Relaxed crystal structures

BaPd3Bi2 (C2/m), relaxed in r2SCAN:
{"group": "C2/m", "cell": {"a": 17.974, "b": 4.603, "c": 10.982, "beta": 106.27}, "sites": [["Ba", "2a", 0, 0, 0], ["Ba", "4i", 0.157, 0, 0.705], ["Pd", "2d", 0, 0.5, 0.5], ["Pd", "4i", 0.0484, 0, 0.3706], ["Pd", "4i", 0.201, 0, 0.3518], ["Pd", "4i", 0.346, 0, 0.0478], ["Pd", "4i", 0.3639, 0, 0.8032], ["Bi", "4i", 0.203, 0, 0.0989], ["Bi", "4i", 0.3449, 0, 0.5434], ["Bi", "4i", 0.4848, 0, 0.2396]]}

SrPd3Bi2 (C2/m), relaxed in r2SCAN:
{"group": "C2/m", "cell": {"a": 17.655, "b": 4.508, "c": 10.904, "beta": 105.14}, "sites": [["Sr", "2a", 0, 0, 0], ["Sr", "4i", 0.1583, 0, 0.707], ["Pd", "2d", 0, 0.5, 0.5], ["Pd", "4i", 0.0464, 0, 0.3703], ["Pd", "4i", 0.2041, 0, 0.3557], ["Pd", "4i", 0.3454, 0, 0.0487], ["Pd", "4i", 0.3673, 0, 0.803], ["Bi", "4i", 0.2015, 0, 0.1024], ["Bi", "4i", 0.3467, 0, 0.5394], ["Bi", "4i", 0.4811, 0, 0.2359]]}

SrPd6HgBi4 (P-1), relaxed in r2SCAN:
{"group": "P-1", "cell": {"a": 8.772, "b": 9.093, "c": 7.054, "alpha": 88.81, "beta": 102.63, "gamma": 75.09}, "sites": [["Sr", "2i", 0.2253, 0.6769, 0.1319], ["Hg", "2i", 0.2581, 0.2157, 0.1886], ["Pd", "2i", 0.0923, 0.743, 0.5024], ["Pd", "2i", 0.1962, 0.2088, 0.795], ["Pd", "2i", 0.586, 0.6088, 0.0774], ["Pd", "2i", 0.602, 0.0972, 0.1044], ["Pd", "2i", 0.7196, 0.5903, 0.4985], ["Pd", "2i", 0.7509, 0.0078, 0.5098], ["Bi", "2i", 0.4241, 0.6408, 0.6796], ["Bi", "2i", 0.4916, 0.1249, 0.6974], ["Bi", "2i", 0.9532, 0.4902, 0.2672], ["Bi", "2i", 0.949, 0.0235, 0.2329]]}
